Relaxed surfaces of Sr2Si5N8 (Pmn21)

Miller indices refer to the conventional cell with roughly a = 5.7 Å, b = 6.8 Å, c = 9.3 Å. A slab's termination, or an adsorbate's site, needn't be the most stable one. Unless it was free, the lattice is the bulk crystal's, which may come from another functional.

A (100) slab (32 N, 20 Si and 8 Sr atoms), relaxed in r2SCAN with the first 24 atoms held:
60
Lattice="6.834 0 0 0 9.3317 0 0 0 26.8354" pbc="T T F"
N 5.53 0.206 11.991
Si 6.46 1.657 11.991
N 2.829 2.549 11.991
N 5.642 3.157 11.991
Si 4.088 3.75 11.991
Sr 0.879 4.667 11.991
N 3.927 7.201 11.991
Sr 0.799 8.103 11.991
Si 3.964 8.968 11.991
N 3.034 0.102 13.421
N 0.596 1.603 13.402
Si 2.274 1.706 13.428
N 3.8 4.768 13.414
N 6.238 6.269 13.433
Si 4.56 6.372 13.407
Sr 5.955 0.001 14.845
N 2.907 2.535 14.845
Sr 6.035 3.437 14.845
Si 2.87 4.303 14.845
N 1.304 4.872 14.845
Si 0.374 6.323 14.845
N 4.005 7.215 14.845
N 1.192 7.823 14.845
Si 2.746 8.416 14.845
N 6.253 6.745 7.632
N 4.024 4.762 7.86
Si 4.741 6.205 7.925
Si 2.871 4.221 9.042
Si 0.402 6.29 8.985
N 1.299 4.86 9.081
Sr 5.962 9.133 9.119
N 3.062 2.534 9.175
N 4.03 7.279 9.152
Sr 5.895 3.501 9.287
N 1.173 7.807 9.356
Si 2.705 8.207 9.527
N 6.197 6.159 10.407
N 0.581 1.578 10.513
Si 2.295 1.785 10.451
N 3.044 0.123 10.588
N 3.724 4.79 10.629
Si 4.541 6.306 10.607
N 3.11 0.124 16.206
Si 2.293 1.64 16.228
N 3.79 4.789 16.248
N 6.253 6.244 16.323
N 0.637 1.494 16.428
Si 4.539 6.451 16.384
Si 4.129 3.541 17.308
N 5.661 3.142 17.48
Sr 0.939 8.167 17.549
N 2.804 2.613 17.683
Sr 0.872 4.467 17.716
N 3.772 7.2 17.66
N 5.535 0.194 17.754
Si 6.432 1.624 17.85
Si 3.963 8.886 17.794
Si 2.093 1.539 18.91
N 2.81 0.096 18.975
N 0.581 2.079 19.203

A (100) slab (32 N, 20 Si and 8 Sr atoms), relaxed in r2SCAN with the first 30 atoms held:
60
Lattice="6.834 0 0 0 9.3317 0 0 0 25.4036" pbc="T T F"
N 3.034 0.102 10.566
N 0.596 1.603 10.585
Si 2.274 1.706 10.559
N 3.8 4.768 10.573
N 6.238 6.269 10.554
Si 4.56 6.372 10.58
N 5.53 0.206 11.996
Si 6.46 1.657 11.996
N 2.829 2.549 11.996
N 5.642 3.157 11.996
Si 4.088 3.75 11.996
Sr 0.879 4.667 11.996
N 3.927 7.201 11.996
Sr 0.799 8.103 11.996
Si 3.964 8.968 11.996
N 3.034 0.102 13.426
N 0.596 1.603 13.407
Si 2.274 1.706 13.433
N 3.8 4.768 13.42
N 6.238 6.269 13.439
Si 4.56 6.372 13.413
Sr 5.955 0.001 14.85
N 2.907 2.535 14.85
Sr 6.035 3.437 14.85
Si 2.87 4.303 14.85
N 1.304 4.872 14.85
Si 0.374 6.323 14.85
N 4.005 7.215 14.85
N 1.192 7.823 14.85
Si 2.746 8.416 14.85
N 0.697 1.677 7.338
N 6.288 6.402 7.683
N 3.2 0.134 7.797
Si 2.229 1.495 7.844
N 3.946 4.675 7.797
Si 4.699 6.111 7.956
Sr 6.144 9.061 8.08
Sr 6.28 3.348 8.675
N 2.824 2.541 9.121
Si 2.897 4.304 9.092
Si 0.431 6.35 9.128
N 4.043 7.209 9.135
Si 2.807 8.441 9.114
N 1.337 4.91 9.251
N 1.246 7.832 9.261
N 3.891 4.766 16.24
N 3.021 0.131 16.278
Si 2.336 1.73 16.347
N 6.278 6.301 16.37
Si 4.552 6.444 16.368
N 0.621 1.574 16.5
Si 4.126 3.561 17.397
Sr 1.032 4.594 17.527
Sr 0.912 8.233 17.461
Si 6.184 1.63 17.554
N 5.458 0.172 17.714
N 2.792 2.683 17.693
N 3.715 7.147 17.655
N 5.692 3.221 17.816
Si 3.832 8.848 17.825

A (101) slab (48 N, 30 Si and 12 Sr atoms), relaxed in r2SCAN with the first 36 atoms held:
90
Lattice="6.834 0 0 0 10.9387 0 0 0 30.0068" pbc="T T F"
N 3.8 1.836 12.569
N 3.927 4.654 12.624
N 3.034 7.305 12.569
N 2.907 10.124 12.624
Sr 0.799 5.423 13.095
Sr 6.035 10.893 13.095
N 6.238 3.106 13.368
Si 4.56 3.208 13.4
N 0.596 8.576 13.368
Si 2.274 8.677 13.4
Si 2.87 0.693 13.546
Si 3.964 6.162 13.546
N 1.304 1.178 13.843
N 5.53 6.648 13.843
Si 0.374 2.416 14.6
Si 6.46 7.885 14.6
N 3.8 0.343 15.009
N 3.034 5.812 15.009
N 4.005 3.177 15.066
N 2.829 8.646 15.066
N 1.192 3.696 15.383
N 5.642 9.165 15.383
Si 2.746 4.202 15.693
Si 4.088 9.671 15.693
N 6.238 1.634 15.776
N 0.596 7.103 15.776
Si 4.56 1.708 15.852
Si 2.274 7.178 15.852
Sr 5.955 4.984 16.171
Sr 0.879 10.453 16.171
N 3.034 4.327 17.438
N 3.8 9.796 17.438
N 3.927 1.676 17.493
N 2.907 7.146 17.493
Sr 0.799 2.445 17.963
Sr 6.035 7.915 17.963
N 3.131 2.126 7.829
N 3.76 7.599 7.82
N 2.92 10.195 7.796
Sr 1.07 8.277 8.029
Sr 5.869 2.609 8.111
Si 2.342 0.704 8.41
N 6.23 6.007 8.391
N 0.615 0.706 8.46
Si 4.705 6.557 8.638
Si 3.954 9.129 8.598
Si 2.701 3.307 8.886
N 1.263 4.034 9.045
N 5.585 9.489 8.998
Si 6.481 10.817 9.638
Si 0.374 5.36 9.676
N 2.77 0.746 10.229
N 3.848 3.349 10.178
N 4.062 6.187 10.219
N 3.079 8.822 10.201
N 5.611 1.161 10.426
N 1.226 6.674 10.387
Si 4.079 1.679 10.814
Si 2.758 7.215 10.795
N 6.27 4.665 10.937
N 0.597 10.137 10.909
Si 4.594 4.718 10.986
Si 2.286 10.186 10.96
Sr 6.019 8.009 11.247
Sr 0.799 2.411 11.274
Si 4.54 0.173 18.321
Si 2.308 5.731 18.304
N 6.216 10.931 18.319
Si 4.013 3.194 18.408
N 0.657 5.427 18.404
Si 2.897 8.654 18.398
N 5.546 3.631 18.907
N 1.36 9.064 18.98
N 4.152 8.271 19.453
Si 0.346 10.325 19.615
Si 6.443 4.912 19.694
N 3.054 2.868 19.912
N 3.961 0.094 20.03
N 2.871 5.752 20.05
N 1.143 0.843 20.114
Si 2.16 4.234 20.448
N 5.699 6.231 20.435
Si 2.709 1.187 20.488
Si 4.188 6.951 20.608
Si 4.566 9.343 20.792
N 0.605 4.015 20.887
N 6.233 9.69 20.914
Sr 5.951 1.899 21.059
Sr 0.968 7.716 21.317
N 3.842 8.135 21.864

A (001) slab (64 N, 40 Si and 16 Sr atoms), relaxed in r2SCAN with the first 60 atoms held:
120
Lattice="5.7074 0 0 0 13.6679 0 0 0 33.511" pbc="T T F"
Si 0 2.87 12.366
Si 0 9.704 12.366
Sr 2.854 0.879 12.73
Sr 2.854 7.713 12.73
N 1.43 3.8 12.831
N 4.277 3.8 12.831
N 1.43 10.633 12.831
N 4.277 10.633 12.831
N 0 1.304 12.935
N 0 8.137 12.935
N 1.411 6.238 14.332
N 4.296 6.238 14.332
N 1.411 13.072 14.332
N 4.296 13.072 14.332
Si 0 0.374 14.386
Si 1.437 4.56 14.436
Si 4.27 4.56 14.436
Si 0 7.208 14.386
Si 1.437 11.394 14.436
Si 4.27 11.394 14.436
N 2.854 3.927 15.264
N 0 4.005 15.278
N 0 10.839 15.278
N 2.854 10.761 15.264
N 0 1.192 15.886
N 0 8.026 15.886
Sr 2.854 0.799 16.166
Sr 2.854 7.633 16.166
Si 0 2.746 16.479
Si 0 9.58 16.479
Si 2.854 3.964 17.032
Si 2.854 10.798 17.032
Sr 0 5.955 17.396
Sr 0 12.789 17.396
N 1.424 3.034 17.497
N 4.284 3.034 17.497
N 1.424 9.868 17.497
N 4.284 9.868 17.497
N 2.854 5.53 17.601
N 2.854 12.364 17.601
N 1.443 0.596 18.998
N 4.265 0.596 18.998
N 1.443 7.43 18.998
N 4.265 7.43 18.998
Si 1.417 2.274 19.101
Si 4.291 2.274 19.101
Si 2.854 6.46 19.052
Si 1.417 9.108 19.101
Si 4.291 9.108 19.101
Si 2.854 13.294 19.052
N 2.854 2.829 19.944
N 0 2.907 19.93
N 0 9.741 19.93
N 2.854 9.663 19.944
N 2.854 5.642 20.552
N 2.854 12.476 20.552
Sr 0 6.035 20.832
Sr 0 12.869 20.832
Si 2.854 4.088 21.145
Si 2.854 10.922 21.145
Sr 0.313 0.358 7.73
Sr 0.312 7.192 7.73
Si 2.726 3.917 8.145
Si 2.726 10.751 8.145
N 1.452 2.825 8.186
N 4.166 3.076 8.19
N 2.537 5.553 8.18
N 1.452 9.659 8.186
N 4.166 9.91 8.19
N 2.537 12.387 8.18
N 4.273 0.611 9.546
N 4.273 7.445 9.546
Si 2.848 6.475 9.635
Si 2.848 13.309 9.635
Si 4.275 2.308 9.731
Si 4.275 9.142 9.731
N 1.443 0.598 9.844
Si 1.414 2.277 9.836
N 1.443 7.432 9.844
Si 1.414 9.111 9.836
N 5.688 2.907 10.611
N 5.688 9.741 10.611
N 2.857 2.792 10.685
N 2.857 9.626 10.685
N 2.957 5.612 11.128
N 2.957 12.446 11.128
Sr 5.676 5.983 11.358
Sr 5.676 12.817 11.358
Si 2.87 4.093 11.816
Si 2.87 10.927 11.816
Si 0.032 2.841 21.696
Si 5.675 9.675 21.696
Sr 2.971 0.902 22.145
N 1.328 3.993 22.098
Sr 2.737 7.738 22.144
N 4.38 10.826 22.097
N 4.175 3.54 22.213
N 1.533 10.374 22.213
N 0.284 1.293 22.297
N 5.423 8.126 22.295
N 4.165 5.969 23.566
N 1.543 12.803 23.565
Si 1.263 4.75 23.685
Si 4.444 11.58 23.686
Si 0.359 0.373 23.763
Si 4.156 4.299 23.807
Si 5.348 7.209 23.763
Si 1.552 11.132 23.808
N 1.192 6.434 23.876
N 4.516 13.266 23.876
N 5.69 3.887 24.54
N 0.018 10.721 24.54
N 2.575 3.978 24.617
N 3.132 10.812 24.617
N 1.064 1.268 25.09
N 4.645 8.104 25.09
Si 1.202 2.91 25.344
Si 4.507 9.746 25.356
Sr 2.884 6.498 25.678
Sr 2.823 13.324 25.679

A (112) slab (64 N, 40 Si and 16 Sr atoms), relaxed in r2SCAN with the first 44 atoms held:
120
Lattice="8.9038 0 0 -1.5868 12.8 0 0 0 28.2089" pbc="T T F"
Si 1.309 6.244 11.8
Si 6.083 3.307 11.943
N 7.476 4.378 12.014
Si 6.459 0.301 12.121
N 2.501 5.13 12.121
N 5.693 9.378 12.143
N 3.074 10.306 12.536
N 2.969 2.471 12.682
N 4.828 0.297 12.805
Si 2.107 11.734 12.77
N 6.246 6.785 12.864
Si 2.579 8.693 13.023
N 7.661 0.029 13.242
Si 7.448 5.682 13.206
N 0.175 6.365 13.158
Sr -1.216 10.86 13.242
Si 5.532 8.25 13.422
Si 4.24 1.797 13.552
N 5.588 2.922 13.583
N 3.883 7.895 13.722
Sr 0.973 3.662 14.092
Sr 4.091 5.322 14.122
N 1.185 8.831 14.087
N 1.12 0.956 14.296
N 1.417 11.601 14.398
Si 0.763 7.205 14.608
Si 8.374 0.679 14.67
N 7.245 4.862 14.759
N 6.16 8.985 14.832
Sr 4.571 10.994 14.897
Si 6.554 3.246 14.994
Si 2.424 0.308 15.137
N 3.818 1.379 15.207
N 7.746 2.132 15.314
N 2.034 6.379 15.336
Si 1.213 10.103 15.314
N -0.585 7.307 15.729
N 6.627 12.273 15.876
Si 7.353 8.736 15.964
N -0.417 10.099 15.998
N 2.587 3.786 16.057
Si 7.824 5.695 16.216
Si 3.789 2.684 16.4
N 5.42 3.366 16.352
Sr -0.455 9.692 7.701
N 1.364 1.972 7.775
N -0.387 7.15 8.017
N 1.516 4.796 8.152
Si 0.924 0.576 8.468
Sr 4.498 4.02 8.522
Si 6.993 6.713 8.485
N 5.688 7.743 8.473
N 5.884 2.039 8.65
N 6.019 10.554 8.567
Si 0.996 6.308 8.749
N 0.374 12.113 8.747
Si 1.201 3.278 8.849
N 2.327 7.316 8.93
Si 5.109 9.225 8.863
N 8.322 0.481 9.311
N 6.655 5.412 9.442
Si 7.29 1.926 9.541
Sr 4.128 0.673 9.744
N 8.495 3.219 9.663
N 0.881 9.641 9.818
Si 6.304 11.652 9.857
N 2.447 3.025 10.03
Si 2.193 8.599 9.995
N 3.836 9.333 10.008
Si 0.309 11.19 10.239
Si 7.963 4.732 10.343
N 0.303 5.948 10.422
Sr 4.528 6.592 10.81
N -1.303 11.054 10.767
N 4.86 11.834 10.893
N 4.786 4.016 11.148
Sr -1 8.315 11.073
N 6.682 1.795 11.24
Si 4.423 10.226 11.422
Si 3.143 3.662 11.466
N 1.05 12.046 11.523
N 1.991 7.857 11.624
Sr 0.914 1.2 11.677
Sr 3.949 7.944 16.306
N 2.343 9.837 16.509
Si 1.849 5.261 16.604
Si -0.993 11.597 16.707
N 0.362 12.693 16.749
N 0.216 4.839 16.894
Sr 6.103 0.6 17.128
Sr 0.581 2.335 17.231
N 6.497 5.758 17.379
N 4.71 10.71 17.498
N 6.674 8.619 17.597
Si 6.035 4.126 17.83
N 3.552 1.898 17.943
Si 3.049 10.516 17.907
N 2.473 6.019 18.075
Si 2.842 0.297 18.21
Sr 0.513 8.642 18.413
Si 6.042 10.108 18.376
N 7.409 11.216 18.368
N 2.513 12.022 18.483
N 7.24 3.124 18.608
Si 6.674 7.109 18.583
Si 3.927 5.77 18.767
N 4.688 4.294 18.894
N 4.883 7.123 19.194
N 2.854 9.296 19.215
Si -1.432 12.645 19.311
N 1.586 0.599 19.352
Sr 0.232 4.999 19.441
Si 3.856 2.785 19.523
N 7.998 6.987 19.532
Si 4.339 8.709 19.608
Si 6.724 1.963 19.702
N 7.594 0.514 19.751
N 5.55 9.765 19.984
N 5.168 1.782 20.197
Sr 3.912 11.927 20.5
